Relaxed structures from a DFT study of Cr on Mo's site in free-standing monolayer 2H-MoSe2

They can include metastable forms and reference structures, such as a clean host or a free molecule. Learned potentials proposed many of the starting structures, and made any amorphous part.

A slab (CrMo35Se72), relaxed in rev-vdW-DF2:
108
Lattice="19.8217 0 0 -9.9108 17.1661 0 0 0 19" pbc="T T F"
Se 3.305 1.908 7.823
Se 6.606 1.907 7.829
Se 9.91 1.907 7.828
Se 13.215 1.907 7.827
Se 16.517 1.908 7.821
Se -1.647 4.759 7.825
Se 1.647 4.758 7.826
Se 4.954 4.768 7.829
Se 8.258 4.768 7.829
Se 11.563 4.768 7.828
Se 14.867 4.768 7.827
Se -3.303 7.626 7.829
Se 0 7.625 7.83
Se 3.303 7.626 7.829
Se 6.607 7.629 7.828
Se 9.911 7.63 7.828
Se 13.215 7.63 7.828
Se -4.958 10.493 7.829
Se -1.653 10.49 7.829
Se 1.652 10.49 7.828
Se 4.958 10.492 7.828
Se 8.259 10.491 7.828
Se 11.563 10.492 7.828
Se -6.613 13.361 7.826
Se -3.307 13.353 7.83
Se 0 13.352 7.828
Se 3.307 13.353 7.828
Se 6.614 13.36 7.824
Se 9.911 13.35 7.821
Se -4.967 16.214 7.826
Se -1.656 16.214 7.829
Se 1.654 16.214 7.828
Se 4.966 16.213 7.823
Se 0 1.84 7.879
Se -8.317 16.246 7.88
Se 8.318 16.246 7.878
Cr -0.001 0 9.499
Mo 3.3 0.009 9.501
Mo 6.6 -0.001 9.501
Mo 9.911 0.001 9.5
Mo 13.222 0 9.499
Mo 16.521 0.009 9.498
Mo 1.658 2.854 9.501
Mo 4.955 2.861 9.502
Mo 8.259 2.86 9.501
Mo 11.563 2.86 9.5
Mo 14.867 2.861 9.499
Mo 18.164 2.854 9.499
Mo -3.3 5.716 9.5
Mo 0 5.714 9.501
Mo 3.3 5.716 9.501
Mo 6.606 5.722 9.501
Mo 9.911 5.722 9.501
Mo 13.215 5.722 9.5
Mo -4.956 8.583 9.501
Mo -1.652 8.581 9.501
Mo 1.652 8.581 9.501
Mo 4.956 8.583 9.501
Mo 8.259 8.584 9.501
Mo 11.563 8.584 9.501
Mo -3.305 11.445 9.501
Mo 0 11.444 9.5
Mo 3.305 11.445 9.5
Mo 9.911 11.445 9.5
Mo -6.61 11.451 9.501
Mo 6.61 11.451 9.499
Mo -4.962 14.309 9.501
Mo -1.653 14.306 9.501
Mo 1.653 14.306 9.499
Mo 4.962 14.309 9.498
Mo 8.268 14.303 9.499
Mo 11.553 14.303 9.5
Se -0.001 1.839 11.121
Se -8.319 16.246 11.121
Se 8.317 16.246 11.12
Se 3.304 1.908 11.179
Se 6.606 1.906 11.174
Se 9.911 1.907 11.173
Se 13.216 1.906 11.172
Se 16.517 1.907 11.177
Se -1.647 4.758 11.175
Se 1.647 4.758 11.176
Se 4.954 4.768 11.174
Se 8.259 4.768 11.173
Se 11.563 4.768 11.173
Se 14.868 4.767 11.172
Se -3.303 7.626 11.172
Se 0 7.625 11.172
Se 3.303 7.626 11.172
Se 6.607 7.63 11.174
Se 9.911 7.63 11.173
Se 13.215 7.629 11.173
Se -4.958 10.493 11.172
Se -1.653 10.49 11.172
Se 1.653 10.49 11.172
Se 4.958 10.493 11.171
Se 8.259 10.492 11.172
Se 11.563 10.492 11.173
Se -6.614 13.361 11.176
Se -3.307 13.353 11.172
Se 0 13.353 11.172
Se 3.308 13.354 11.17
Se 6.614 13.361 11.174
Se 9.91 13.35 11.178
Se -4.967 16.213 11.176
Se -1.655 16.214 11.172
Se 1.656 16.214 11.171
Se 4.967 16.213 11.173

A slab (CrMo35Se72, charge -1, net moment 1 μB), relaxed in rev-vdW-DF2:
108
Lattice="19.8217 0 0 -9.9108 17.1661 0 0 0 19" pbc="T T F"
Se 3.322 1.918 7.82
Se 6.613 1.905 7.831
Se 9.914 1.906 7.828
Se 13.217 1.903 7.829
Se 16.519 1.901 7.824
Se -1.641 4.752 7.825
Se 1.65 4.768 7.817
Se 4.956 4.775 7.831
Se 8.26 4.77 7.829
Se 11.566 4.769 7.829
Se 14.873 4.766 7.83
Se -3.301 7.625 7.829
Se 0 7.626 7.831
Se 3.301 7.63 7.827
Se 6.607 7.633 7.829
Se 9.913 7.633 7.829
Se 13.217 7.632 7.828
Se -4.958 10.496 7.829
Se -1.654 10.489 7.827
Se 1.648 10.489 7.827
Se 4.95 10.491 7.827
Se 8.256 10.495 7.83
Se 11.563 10.498 7.831
Se -0.003 13.349 7.827
Se 3.298 13.349 7.828
Se -6.616 13.37 7.826
Se -3.307 13.353 7.831
Se 6.598 13.351 7.822
Se 9.906 13.357 7.824
Se -4.956 16.212 7.817
Se -1.652 16.21 7.827
Se 1.649 16.208 7.827
Se 4.95 16.205 7.822
Se 0.016 1.83 7.893
Se 8.283 16.227 7.867
Se -8.318 16.266 7.894
Mo 3.351 0.033 9.5
Mo 1.702 2.884 9.5
Mo 4.965 2.867 9.5
Mo 8.265 2.861 9.5
Mo 11.565 2.86 9.5
Mo 14.869 2.856 9.499
Mo 18.158 2.856 9.5
Mo -3.293 5.716 9.5
Mo 0.004 5.715 9.5
Mo 3.294 5.727 9.5
Mo 6.609 5.727 9.5
Mo 9.913 5.724 9.5
Mo 13.219 5.724 9.5
Mo -4.954 8.584 9.5
Mo -1.652 8.584 9.5
Mo 1.651 8.584 9.5
Mo 4.952 8.586 9.5
Mo 8.259 8.587 9.5
Mo 11.566 8.587 9.5
Mo -3.303 11.444 9.5
Mo -0.003 11.442 9.5
Mo 3.298 11.442 9.5
Mo 6.598 11.446 9.5
Mo -6.607 11.457 9.5
Mo 9.907 11.45 9.5
Mo -4.959 14.313 9.5
Mo -1.651 14.304 9.5
Mo 1.647 14.302 9.5
Mo 4.95 14.302 9.499
Mo 8.245 14.286 9.5
Mo 11.552 14.298 9.5
Cr 9.84 17.126 9.5
Mo -3.304 17.155 9.5
Mo 0 17.163 9.5
Mo 3.301 17.158 9.499
Mo 6.583 17.164 9.499
Se 0.016 1.83 11.106
Se 8.282 16.227 11.133
Se -8.317 16.266 11.107
Se 3.322 1.918 11.181
Se 6.614 1.905 11.169
Se 9.914 1.906 11.171
Se 13.217 1.903 11.169
Se 16.519 1.901 11.175
Se -1.641 4.752 11.174
Se 1.65 4.768 11.183
Se 4.956 4.775 11.169
Se 8.26 4.77 11.17
Se 11.566 4.769 11.17
Se 14.872 4.766 11.169
Se -3.3 7.625 11.17
Se 0 7.626 11.169
Se 3.301 7.631 11.172
Se 6.607 7.633 11.171
Se 9.913 7.633 11.17
Se 13.217 7.631 11.171
Se -4.958 10.496 11.17
Se -1.654 10.489 11.172
Se 1.648 10.489 11.172
Se 4.95 10.491 11.172
Se 8.255 10.495 11.17
Se 11.563 10.498 11.169
Se -0.003 13.349 11.172
Se 3.298 13.349 11.171
Se -6.616 13.369 11.175
Se -3.307 13.353 11.169
Se 6.598 13.351 11.177
Se 9.906 13.357 11.176
Se -4.955 16.212 11.183
Se -1.652 16.21 11.172
Se 1.649 16.208 11.172
Se 4.95 16.206 11.177

A slab (CrMo35Se72, charge -2, net moment 2 μB), relaxed in rev-vdW-DF2:
108
Lattice="19.8217 0 0 -9.9108 17.1661 0 0 0 19" pbc="T T F"
Se 3.311 1.909 7.825
Se 6.609 1.904 7.829
Se 9.911 1.904 7.83
Se 13.213 1.903 7.831
Se 16.511 1.909 7.827
Se -1.645 4.769 7.813
Se 1.645 4.768 7.812
Se 4.951 4.772 7.831
Se 8.257 4.768 7.831
Se 11.566 4.767 7.831
Se 14.871 4.771 7.833
Se -3.299 7.629 7.828
Se 0 7.626 7.833
Se 3.299 7.63 7.828
Se 6.605 7.633 7.83
Se 9.911 7.633 7.832
Se 13.218 7.633 7.83
Se -4.949 10.491 7.828
Se -1.649 10.488 7.826
Se 1.65 10.488 7.826
Se 4.95 10.492 7.828
Se 8.256 10.5 7.831
Se 11.566 10.5 7.832
Se -3.296 13.347 7.829
Se 0 13.346 7.828
Se 3.296 13.347 7.829
Se -6.595 13.354 7.82
Se 6.596 13.355 7.821
Se 9.911 13.365 7.832
Se -4.945 16.204 7.816
Se -1.649 16.207 7.828
Se 1.65 16.207 7.828
Se 4.945 16.204 7.818
Se 0 1.808 7.92
Se -8.268 16.228 7.865
Se 8.265 16.226 7.862
Mo 3.362 0.016 9.499
Mo 16.461 0.014 9.5
Mo 1.696 2.897 9.499
Mo 4.961 2.863 9.499
Mo 8.261 2.859 9.5
Mo 11.561 2.859 9.501
Mo 14.862 2.862 9.501
Mo 18.128 2.898 9.5
Mo -3.287 5.727 9.501
Mo 0 5.715 9.5
Mo 3.287 5.727 9.5
Mo 6.605 5.727 9.5
Mo 9.911 5.722 9.5
Mo 13.217 5.727 9.501
Mo -4.95 8.585 9.5
Mo -1.651 8.587 9.5
Mo 1.651 8.587 9.5
Mo 4.951 8.585 9.5
Mo 8.256 8.589 9.5
Mo 11.566 8.589 9.5
Mo -6.595 11.45 9.499
Mo -3.296 11.441 9.5
Mo 0 11.439 9.5
Mo 3.297 11.441 9.5
Mo 6.596 11.449 9.5
Mo 9.911 11.452 9.499
Mo -8.235 14.285 9.498
Mo -4.945 14.303 9.499
Mo -1.646 14.3 9.5
Mo 1.647 14.3 9.501
Mo 4.944 14.302 9.5
Mo 8.237 14.286 9.499
Cr 9.907 17.043 9.499
Mo -3.3 17.152 9.499
Mo 0 17.16 9.501
Mo 3.3 17.152 9.501
Se 0.001 1.807 11.079
Se -8.268 16.228 11.132
Se 8.266 16.226 11.136
Se 3.311 1.909 11.173
Se 6.609 1.903 11.17
Se 9.911 1.904 11.171
Se 13.213 1.903 11.171
Se 16.512 1.908 11.174
Se -1.644 4.768 11.188
Se 1.645 4.768 11.187
Se 4.951 4.771 11.168
Se 8.256 4.768 11.169
Se 11.566 4.768 11.17
Se 14.871 4.771 11.169
Se -3.299 7.63 11.173
Se 0 7.626 11.167
Se 3.299 7.629 11.172
Se 6.605 7.633 11.17
Se 9.911 7.634 11.168
Se 13.218 7.633 11.171
Se -4.95 10.492 11.172
Se -1.65 10.489 11.175
Se 1.65 10.488 11.175
Se 4.95 10.491 11.172
Se 8.256 10.5 11.168
Se 11.566 10.5 11.168
Se -3.297 13.348 11.171
Se 0 13.346 11.173
Se 3.296 13.347 11.172
Se -6.596 13.355 11.178
Se 6.597 13.355 11.178
Se 9.912 13.366 11.166
Se -4.946 16.204 11.182
Se -1.65 16.207 11.172
Se 1.649 16.207 11.173
Se 4.946 16.204 11.183
